Relaxed point defects in TiO2 (I41/amd)

Each is one defect in a periodic cell, named by the atoms that it adds and removes. Nearby atoms may have rearranged, and its site needn't be the most stable one. Unless it was free, the lattice is the bulk crystal's, which may come from another functional.

One interstitial Ag atom (AgO96Ti48, charge +1), relaxed in r2SCAN:
145
Lattice="0 -7.5558 9.5834 0 7.5558 9.5834 -11.3336 -7.5558 0" pbc="T T T"
O -3.739 -2.838 0.773
Ti -7.554 -4.725 1.198
O -5.667 -4.709 1.609
O -1.888 -0.946 1.602
O -11.324 -8.499 3.18
O -7.554 -4.721 3.19
O -3.777 -4.72 3.188
O -3.785 -0.944 3.179
Ti -9.432 -8.495 3.602
Ti -9.438 -4.721 3.595
Ti -5.671 -4.715 3.593
Ti -1.887 -0.945 3.575
O -9.441 -6.608 3.999
O -5.668 -6.607 3.997
O -5.667 -2.831 4
O -1.888 -2.829 3.996
O -1.887 0.94 3.996
O -9.453 -8.496 5.58
O -9.456 -4.721 5.581
O -5.655 -4.718 5.58
O -1.888 -4.709 5.572
O -5.66 -0.943 5.58
O -1.889 -0.945 5.577
O -1.889 2.819 5.572
Ti -9.45 -10.381 5.982
Ti -9.45 -6.61 5.982
Ti -5.685 -6.608 5.97
Ti -9.428 -2.829 5.972
Ti -5.662 -2.829 5.984
Ti -1.888 -2.823 5.987
Ti -5.662 0.943 5.984
Ti -1.888 0.932 5.986
O -7.566 -6.613 6.388
O -3.785 -6.648 6.41
O -11.327 -2.795 6.412
O -7.546 -2.829 6.389
O -3.773 -2.823 6.405
O -0.005 -2.821 6.404
O -3.773 0.935 6.403
O -0.004 0.936 6.404
O -9.449 -10.36 7.975
O -9.449 -6.641 7.974
O -5.703 -6.528 7.961
O -1.889 -6.348 7.973
O -9.407 -2.918 7.963
O -1.888 -2.861 7.987
O -5.661 -2.804 7.976
O -5.662 0.915 7.975
O -1.888 0.97 7.986
O -1.889 4.458 7.971
Ti -11.237 -14.074 8.383
Ti -7.587 -10.394 8.387
Ti -7.585 -6.612 8.387
Ti -3.872 -6.519 8.382
Ti -11.237 -2.929 8.383
Ti -7.524 -2.837 8.388
Ti -3.774 -2.809 8.39
Ti -0.004 -2.809 8.39
Ti -7.524 0.946 8.388
Ti -3.774 0.923 8.388
Ti -0.002 0.919 8.389
O -11.239 -12.242 8.807
O -7.52 -8.503 8.789
O -4.044 -8.502 8.791
O -11.238 -4.759 8.806
O -7.554 -4.724 8.8
O -3.872 -4.688 8.805
O -11.065 -0.944 8.794
O -7.59 -0.945 8.789
O -3.768 -0.944 8.803
O -0.007 -0.945 8.803
O -3.871 2.798 8.806
O -7.576 -10.39 10.373
O -7.574 -6.615 10.373
O -3.739 -6.609 10.356
O -0.038 -6.607 10.358
O -7.536 -2.834 10.373
O -3.758 -2.829 10.386
O -0.016 -2.828 10.386
O -7.535 0.942 10.373
O -3.758 0.939 10.385
O -0.016 0.939 10.386
O -0.037 4.717 10.357
Ti -11.33 -12.267 10.802
Ti -7.57 -8.503 10.778
Ti -3.819 -8.502 10.79
Ti -11.329 -4.735 10.802
Ti -7.553 -4.726 10.78
Ti -3.778 -4.712 10.799
Ti -11.291 -0.945 10.791
Ti -7.538 -0.947 10.778
Ti -3.767 -0.945 10.805
Ti -0.006 -0.945 10.808
Ti -3.779 2.822 10.799
O -9.442 -12.291 11.194
O -9.45 -8.5 11.193
O -5.681 -8.502 11.196
O -9.441 -4.709 11.193
O -5.666 -4.737 11.191
O -1.888 -4.716 11.187
O -9.428 -0.943 11.196
O -5.658 -0.945 11.191
O -1.887 -0.945 11.212
O -1.888 2.825 11.187
O -11.33 -12.279 12.773
O -11.332 -8.498 12.786
O -7.558 -8.499 12.77
O -11.33 -4.718 12.772
O -7.554 -4.722 12.772
O -3.778 -4.724 12.771
O -7.55 -0.943 12.769
O -3.776 -0.943 12.785
Ti -9.441 -8.495 13.182
Ti -5.677 -8.498 13.185
Ti -9.437 -4.713 13.178
Ti -5.67 -4.726 13.177
Ti -1.888 -4.732 13.17
Ti -5.667 -0.942 13.179
Ti -1.887 -0.946 13.202
Ti -1.887 2.841 13.169
O -9.44 -10.387 13.582
O -9.44 -6.605 13.582
O -5.667 -6.611 13.583
O -9.439 -2.829 13.583
O -5.668 -2.834 13.58
O -1.887 -2.841 13.592
O -1.887 0.951 13.592
O -9.424 -8.495 15.168
O -9.458 -4.715 15.163
O -5.656 -4.724 15.163
O -5.689 -0.943 15.165
O -1.889 -0.945 15.181
Ti -9.428 -6.604 15.555
Ti -1.889 -2.87 15.566
Ti -5.686 -2.832 15.552
Ti -1.89 0.98 15.566
O -11.326 -6.647 15.996
O -7.546 -6.613 15.972
O -7.567 -2.829 15.971
O -3.786 -2.795 15.994
O -9.407 -6.525 17.546
O -5.705 -2.919 17.544
Ti -3.875 -2.924 17.962
Ag -1.887 -0.945 18.016
O -7.554 -4.724 18.385

One interstitial Ag atom (AgO96Ti48, charge +3), relaxed in r2SCAN:
145
Lattice="0 -7.5558 9.5834 0 7.5558 9.5834 -11.3336 -7.5558 0" pbc="T T T"
O -3.849 -2.835 0.947
Ti -11.182 -8.35 1.199
Ti -7.62 -4.72 1.188
O -1.892 -0.878 1.45
O -5.721 -4.754 1.605
O -0.022 -0.899 3.15
O -3.763 -4.762 3.15
O -7.566 -4.711 3.195
O -3.763 -0.9 3.151
Ti -9.427 -8.49 3.618
Ti -9.454 -4.715 3.609
Ti -5.694 -4.719 3.619
Ti -1.895 -0.895 3.662
O -9.453 -6.602 4.001
O -5.663 -6.61 4.001
O -5.636 -2.829 3.987
O -1.891 -2.833 3.957
O -1.891 0.97 4.005
O -9.443 -8.494 5.575
O -9.451 -4.716 5.59
O -5.674 -4.719 5.577
O -1.89 -4.733 5.564
O -5.673 -0.94 5.577
O -1.892 -0.934 5.567
O -1.892 2.845 5.599
Ti -9.454 -10.383 5.974
Ti -9.434 -6.598 5.988
Ti -5.682 -6.613 5.988
Ti -9.4 -2.827 5.978
Ti -5.66 -2.829 5.978
Ti -1.89 -2.836 5.966
Ti -1.891 0.985 6.009
O -7.557 -6.609 6.394
O -3.779 -6.602 6.396
O -11.326 -2.831 6.414
O -7.545 -2.83 6.391
O -3.773 -2.833 6.368
O -0.007 -2.832 6.367
O -3.779 0.938 6.397
O -0.002 0.939 6.396
O -1.889 -2.836 7.938
O -9.46 -10.387 7.96
O -1.89 -6.662 7.979
O -9.445 -6.599 7.974
O -5.669 -6.62 7.975
O -9.42 -2.83 7.985
O -5.654 -2.832 7.963
O -5.669 0.955 7.975
O -1.89 0.994 7.981
O -1.892 4.722 8.014
Ti -11.28 -2.832 8.317
Ti -3.771 -2.834 8.347
Ti -0.007 -2.834 8.345
Ti -7.587 -10.389 8.39
Ti -11.327 -6.626 8.353
Ti -7.557 -6.611 8.389
Ti -3.787 -6.596 8.354
Ti -7.527 -2.832 8.393
Ti -7.556 0.945 8.388
Ti -3.786 0.928 8.355
O -7.584 -8.5 8.792
O -3.821 -8.52 8.829
O -11.295 -4.702 8.828
O -7.53 -4.72 8.793
O -3.758 -4.723 8.774
O -0.02 -4.722 8.772
O -11.296 -0.963 8.827
O -7.53 -0.943 8.793
O -3.757 -0.946 8.774
O -0.021 -0.945 8.773
O -3.82 2.852 8.829
O -3.777 -2.835 10.349
O -0.004 -2.834 10.347
O -11.302 -14.118 10.368
O -7.562 -10.388 10.372
O -11.3 -6.661 10.37
O -7.558 -6.61 10.371
O -3.815 -6.564 10.371
O -7.555 -2.831 10.373
O -7.559 0.947 10.371
O -3.815 0.894 10.371
O -11.267 -2.833 10.531
Ti -7.619 -8.498 10.771
Ti -3.938 -8.353 10.782
Ti -11.179 -4.873 10.782
Ti -7.498 -4.72 10.77
Ti -3.768 -4.681 10.783
Ti -0.013 -4.68 10.78
Ti -3.769 -0.989 10.785
Ti -0.013 -0.989 10.782
Ti -7.499 -0.94 10.771
Ti -3.938 2.684 10.783
Ag -1.891 4.721 10.778
O -1.891 2.763 11.033
O -9.462 -12.262 11.195
O -9.462 -8.514 11.195
O -5.721 -8.467 11.189
O -9.396 -4.754 11.187
O -5.654 -4.708 11.194
O -1.89 -4.716 11.187
O -5.655 -0.957 11.194
O -1.891 -0.954 11.188
O -9.399 -0.909 11.187
O -0.02 2.793 12.732
O -7.566 -8.503 12.779
O -7.551 -4.711 12.778
O -3.774 -4.7 12.765
O -0.008 -4.7 12.765
O -3.775 -0.965 12.766
O -0.008 -0.964 12.766
O -7.553 -0.946 12.778
Ti -9.455 -8.495 13.192
Ti -5.696 -8.492 13.203
Ti -9.424 -4.718 13.201
Ti -5.663 -4.718 13.19
Ti -1.89 -4.703 13.179
Ti -1.892 -0.967 13.179
Ti -5.665 -0.94 13.19
Ti -1.891 2.781 13.24
O -9.446 -10.384 13.597
O -9.453 -6.609 13.583
O -5.663 -6.604 13.585
O -9.481 -2.827 13.568
O -5.67 -2.829 13.595
O -1.89 -2.834 13.613
O -1.891 0.92 13.585
O -9.45 -8.496 15.173
O -9.441 -4.717 15.158
O -5.664 -4.717 15.172
O -1.891 -0.955 15.182
O -5.666 -0.941 15.172
Ti -9.434 -6.611 15.57
Ti -5.682 -6.599 15.572
Ti -5.716 -2.828 15.558
Ti -1.891 -2.833 15.6
Ti -1.892 0.905 15.589
O -7.557 -6.607 15.977
O -7.57 -2.829 15.971
O -3.791 -2.83 15.997
O -0.002 0.955 15.976
O -9.445 -6.621 17.556
O -5.696 -2.834 17.566
Ti -11.327 -6.596 17.934
Ti -3.838 -2.833 17.9
O -7.585 -4.72 18.375

One interstitial Ag atom (AgO96Ti48, charge +2, atomic moments summing to 0.9 μB), relaxed in r2SCAN:
145
Lattice="0 -7.5558 9.5834 0 7.5558 9.5834 -11.3336 -7.5558 0" pbc="T T T"
O -3.776 -2.831 0.764
Ti -7.553 -4.726 1.197
O -5.665 -4.714 1.608
O -1.888 -0.946 1.58
O -11.325 -8.501 3.173
O -7.553 -4.723 3.189
O -3.775 -4.728 3.189
O -3.785 -0.946 3.172
Ti -9.418 -8.497 3.603
Ti -9.434 -4.724 3.595
Ti -5.673 -4.718 3.593
Ti -1.888 -0.947 3.572
O -9.444 -6.61 3.996
O -5.669 -6.612 3.999
O -5.662 -2.834 3.997
O -1.888 -2.83 3.992
O -1.886 0.937 3.992
O -9.451 -8.498 5.574
O -9.453 -4.724 5.581
O -5.659 -4.72 5.579
O -1.888 -4.707 5.579
O -5.661 -0.946 5.576
O -1.889 -0.947 5.566
O -1.89 2.813 5.58
Ti -9.451 -10.383 5.979
Ti -9.451 -6.612 5.978
Ti -5.69 -6.609 5.964
Ti -9.423 -2.833 5.968
Ti -5.66 -2.832 5.981
Ti -1.887 -2.82 5.987
Ti -5.661 0.94 5.98
Ti -1.888 0.924 5.986
O -7.566 -6.617 6.387
O -3.776 -6.611 6.419
O -7.546 -2.829 6.388
O -3.771 -2.821 6.403
O -0.005 -2.818 6.402
O -3.772 0.927 6.401
O -0.005 0.929 6.402
O -0.003 4.721 6.421
O -9.455 -10.367 7.973
O -9.455 -6.636 7.973
O -5.713 -6.552 7.967
O -1.889 -6.444 8.04
O -9.399 -2.894 7.97
O -5.655 -2.813 7.974
O -1.888 -2.846 7.983
O -5.655 0.92 7.973
O -1.887 0.951 7.982
O -1.889 4.552 8.04
Ti -11.206 -14.044 8.383
Ti -7.602 -10.394 8.389
Ti -7.602 -6.613 8.389
Ti -3.907 -6.491 8.381
Ti -11.205 -2.956 8.383
Ti -7.509 -2.836 8.391
Ti -3.77 -2.801 8.389
Ti -0.006 -2.8 8.389
Ti -7.51 0.946 8.39
Ti -3.77 0.909 8.386
Ti -0.005 0.909 8.388
O -3.947 -8.503 8.724
O -11.164 -0.943 8.727
O -11.264 -12.235 8.803
O -7.54 -8.503 8.791
O -11.264 -4.766 8.802
O -7.555 -4.725 8.798
O -3.844 -4.681 8.801
O -7.569 -0.945 8.792
O -3.768 -0.947 8.81
O -0.005 -0.945 8.811
O -3.843 2.787 8.801
O -3.777 -6.62 10.347
O -0.001 -6.616 10.35
O 0.001 4.727 10.349
O -7.578 -10.391 10.373
O -7.577 -6.616 10.373
O -7.532 -2.835 10.373
O -3.756 -2.833 10.39
O -0.017 -2.83 10.391
O -7.531 0.941 10.373
O -3.756 0.938 10.389
O -0.017 0.94 10.39
Ti -11.326 -12.265 10.809
Ti -7.579 -8.505 10.778
Ti -3.828 -8.503 10.816
Ti -11.326 -4.737 10.808
Ti -7.552 -4.727 10.78
Ti -3.78 -4.712 10.805
Ti -11.283 -0.944 10.817
Ti -7.529 -0.947 10.778
Ti -3.766 -0.948 10.812
Ti -0.006 -0.946 10.814
Ti -3.78 2.816 10.805
O -9.442 -12.29 11.193
O -9.454 -8.501 11.198
O -5.685 -8.504 11.187
O -9.441 -4.712 11.193
O -5.665 -4.736 11.191
O -1.887 -4.742 11.189
O -9.424 -0.943 11.187
O -5.653 -0.947 11.196
O -1.886 -0.947 11.222
O -1.886 2.848 11.188
O -11.331 -12.275 12.774
O -7.56 -8.501 12.772
O -11.331 -4.726 12.773
O -7.553 -4.724 12.772
O -3.776 -4.722 12.772
O -7.549 -0.946 12.771
O -3.773 -0.947 12.792
O -0.001 -0.945 12.794
Ti -9.444 -8.497 13.184
Ti -5.692 -8.501 13.188
Ti -9.433 -4.715 13.178
Ti -5.674 -4.729 13.177
Ti -1.888 -4.744 13.168
Ti -5.664 -0.946 13.181
Ti -1.887 -0.948 13.202
Ti -1.886 2.85 13.166
O -9.437 -10.388 13.585
O -9.438 -6.609 13.585
O -5.663 -6.614 13.58
O -9.444 -2.831 13.58
O -5.669 -2.836 13.583
O -1.886 -2.843 13.599
O -1.887 0.949 13.598
O -9.448 -8.497 15.173
O -9.454 -4.716 15.163
O -5.659 -4.727 15.163
O -5.664 -0.945 15.17
O -1.89 -0.946 15.2
Ti -1.888 -2.879 15.541
Ti -5.689 -2.837 15.548
Ti -1.89 0.987 15.54
Ti -9.424 -6.604 15.55
O -7.547 -6.616 15.971
O -7.566 -2.829 15.97
O -3.776 -2.836 16.003
O -0.002 0.946 16.005
O -9.399 -6.549 17.553
O -5.713 -2.898 17.551
Ti -3.907 -2.957 17.964
Ag -1.888 -0.946 17.992
O -7.554 -4.724 18.382
